Relaxed structures: P-3m1 SrZn2P2(10-11) on Fd-3m Ge(100)

2 cells of SrZn2P2(10-11) on 4 of Ge(100), with [1-210] along [011]; the film is strained by +1.2% and −1.7% in the plane and +0.2% along its normal. The learned potential PET-MAD placed the film on the substrate, for up to three pairs of terminations. DFT then relaxed up to 6 Å on each side of the interface, with the rest of the substrate held and the rest of the film rigid, and the same atoms of each slab alone.

The interface (64 Ge, 8 H, 28 P, 14 Sr and 28 Zn atoms), relaxed in r2SCAN+rVV10:
142
Lattice="4.0008 0 0 0 16.0032 0 0 0 57.6" pbc="T T F"
H 1.194 2.016 6.503
H 2.812 2.007 6.509
H 1.194 6.016 6.503
H 2.812 6.008 6.509
H 1.194 10.017 6.503
H 2.812 10.009 6.509
H 1.194 14.018 6.503
H 2.812 14.01 6.509
Ge 0.005 2.009 7.448
Ge 0.005 6.01 7.448
Ge 0.005 10.011 7.448
Ge 0.005 14.011 7.448
Ge 0.003 0.008 8.825
Ge 0.003 4.009 8.825
Ge 0.003 8.01 8.825
Ge 0.003 12.011 8.825
Ge 2.004 0.005 10.234
Ge 2.004 4.005 10.234
Ge 2.004 8.006 10.234
Ge 2.004 12.007 10.234
Ge 2.001 2.005 11.655
Ge 2.001 6.005 11.655
Ge 2.001 10.006 11.655
Ge 2.001 14.007 11.655
Ge 0 2 13.072
Ge 0 6.001 13.072
Ge 0 10.002 13.072
Ge 0 14.003 13.072
Ge 0 0 14.486
Ge 0 4.001 14.486
Ge 0 8.002 14.486
Ge 0 12.002 14.486
Ge 2 0 15.901
Ge 2 4.001 15.901
Ge 2 8.002 15.901
Ge 2 12.002 15.901
Ge 2 2 17.316
Ge 2 6.001 17.316
Ge 2 10.002 17.316
Ge 2 14.003 17.316
Ge 0 2 18.73
Ge 0 6.001 18.73
Ge 0 10.002 18.73
Ge 0 14.003 18.73
Ge 0 0 20.145
Ge 0 4.001 20.145
Ge 0 8.002 20.145
Ge 0 12.002 20.145
Ge 2 0 21.559
Ge 2 4.001 21.559
Ge 2 8.002 21.559
Ge 2 12.002 21.559
Ge 2 2 22.974
Ge 2 6.001 22.974
Ge 2 10.002 22.974
Ge 2 14.003 22.974
Ge 0.004 2.016 24.416
Ge 0 6.009 24.39
Ge 3.997 10.018 24.416
Ge 4 14.011 24.39
Ge 0.026 4.038 25.846
Ge 3.955 7.998 25.826
Ge 3.972 12.041 25.845
Ge 0.043 16 25.827
Ge 2.056 0.102 27.271
Ge 2.027 3.975 27.302
Ge 1.942 8.102 27.27
Ge 1.972 11.978 27.302
Ge 2.431 6.066 28.539
Ge 1.564 14.069 28.54
Ge 2.278 2.043 28.762
Ge 1.726 10.044 28.76
Zn 3.053 6.108 30.968
Zn 0.924 14.108 30.966
Sr 0.871 1.609 31.513
P 1.043 7.284 31.507
Sr 3.105 9.61 31.519
P 2.934 15.285 31.504
P 2.942 3.925 31.911
P 1.034 11.926 31.911
Zn 0.968 5.031 32.675
Zn 3.008 13.032 32.675
Zn 1.024 7.76 33.913
Zn 2.952 15.761 33.911
P 0.961 0.908 34.63
P 3.016 8.91 34.631
Sr 2.973 3.206 34.822
Sr 1.004 11.208 34.822
P 0.981 5.527 35.061
P 2.994 13.529 35.061
Zn 2.988 6.675 35.776
Zn 0.988 14.678 35.776
Zn 0.989 1.357 37.051
Zn 2.989 9.359 37.051
P 2.99 2.527 37.805
P 0.99 10.528 37.805
Sr 0.988 4.819 37.99
Sr 2.988 12.821 37.99
P 2.986 7.115 38.177
P 0.986 15.116 38.177
Zn 2.985 0.281 38.931
Zn 0.985 8.283 38.931
Zn 2.989 2.946 40.211
Zn 0.989 10.947 40.211
P 0.99 4.115 40.965
P 2.99 12.117 40.965
Sr 2.988 6.407 41.15
Sr 0.988 14.409 41.15
P 2.986 0.701 41.337
P 0.986 8.703 41.337
Zn 0.985 1.87 42.091
Zn 2.985 9.871 42.091
Zn 0.989 4.534 43.371
Zn 2.989 12.536 43.371
P 2.99 5.704 44.125
P 0.99 13.705 44.125
Sr 0.988 7.996 44.31
Sr 2.988 15.997 44.31
P 0.986 2.29 44.497
P 2.986 10.291 44.497
Zn 2.985 3.458 45.251
Zn 0.985 11.46 45.251
Zn 2.989 6.122 46.531
Zn 0.989 14.124 46.531
P 0.987 7.297 47.24
P 2.987 15.299 47.24
Sr 0.985 1.598 47.444
Sr 2.986 9.6 47.444
P 2.986 3.887 47.671
P 0.986 11.888 47.671
Zn 0.986 5.069 48.401
Zn 2.987 13.07 48.401
Zn 0.987 7.908 49.564
Zn 2.987 15.91 49.564
P 0.986 0.946 50.468
P 2.987 8.948 50.468
Sr 2.986 3.224 50.667
Sr 0.986 11.226 50.667
P 0.988 5.484 50.827
P 2.988 13.486 50.827
Zn 2.988 6.67 50.995
Zn 0.987 14.672 50.995

The strained slab of P-3m1 SrZn2P2(10-11) alone (28 P, 14 Sr and 28 Zn atoms), relaxed in r2SCAN+rVV10:
70
Lattice="4.0008 0 0 0 16.0032 0 0 0 33.6" pbc="T T F"
Zn 2.987 6.199 6.976
Zn 0.987 14.201 6.976
P 0.987 7.384 7.12
P 2.987 15.385 7.12
Sr 0.986 1.627 7.266
Sr 2.987 9.629 7.266
P 2.986 3.918 7.479
P 0.986 11.92 7.479
Zn 0.986 4.936 8.375
Zn 2.987 12.937 8.375
Zn 0.987 7.811 9.539
Zn 2.987 15.813 9.539
P 0.987 0.961 10.283
P 2.987 8.962 10.283
Sr 2.987 3.245 10.499
Sr 0.987 11.246 10.499
P 0.986 5.566 10.696
P 2.987 13.568 10.696
Zn 2.987 6.713 11.425
Zn 0.986 14.715 11.425
Zn 0.989 1.408 12.701
Zn 2.989 9.41 12.701
P 2.99 2.577 13.455
P 0.99 10.579 13.455
Sr 0.988 4.87 13.64
Sr 2.988 12.871 13.64
P 2.986 7.165 13.827
P 0.986 15.167 13.827
Zn 2.986 0.332 14.581
Zn 0.985 8.334 14.581
Zn 2.989 2.996 15.861
Zn 0.989 10.998 15.861
P 0.99 4.166 16.615
P 2.99 12.167 16.615
Sr 2.988 6.458 16.8
Sr 0.988 14.46 16.8
P 2.986 0.752 16.987
P 0.986 8.754 16.987
Zn 0.985 1.92 17.741
Zn 2.986 9.922 17.741
Zn 0.989 4.585 19.021
Zn 2.989 12.586 19.021
P 2.99 5.754 19.775
P 0.99 13.756 19.775
Sr 2.988 0.045 19.96
Sr 0.988 8.046 19.96
P 0.986 2.34 20.147
P 2.986 10.342 20.147
Zn 2.986 3.509 20.901
Zn 0.985 11.51 20.901
Zn 2.989 6.173 22.181
Zn 0.989 14.175 22.181
P 0.987 7.348 22.89
P 2.988 15.35 22.89
Sr 0.985 1.649 23.094
Sr 2.986 9.65 23.094
P 2.986 3.938 23.321
P 0.986 11.939 23.321
Zn 0.987 5.119 24.051
Zn 2.987 13.121 24.051
Zn 0.987 7.959 25.214
Zn 2.988 15.96 25.214
P 0.986 0.997 26.118
P 2.987 8.999 26.118
Sr 2.986 3.275 26.317
Sr 0.986 11.276 26.317
P 0.988 5.535 26.477
P 2.988 13.537 26.477
Zn 2.988 6.721 26.645
Zn 0.987 14.722 26.645
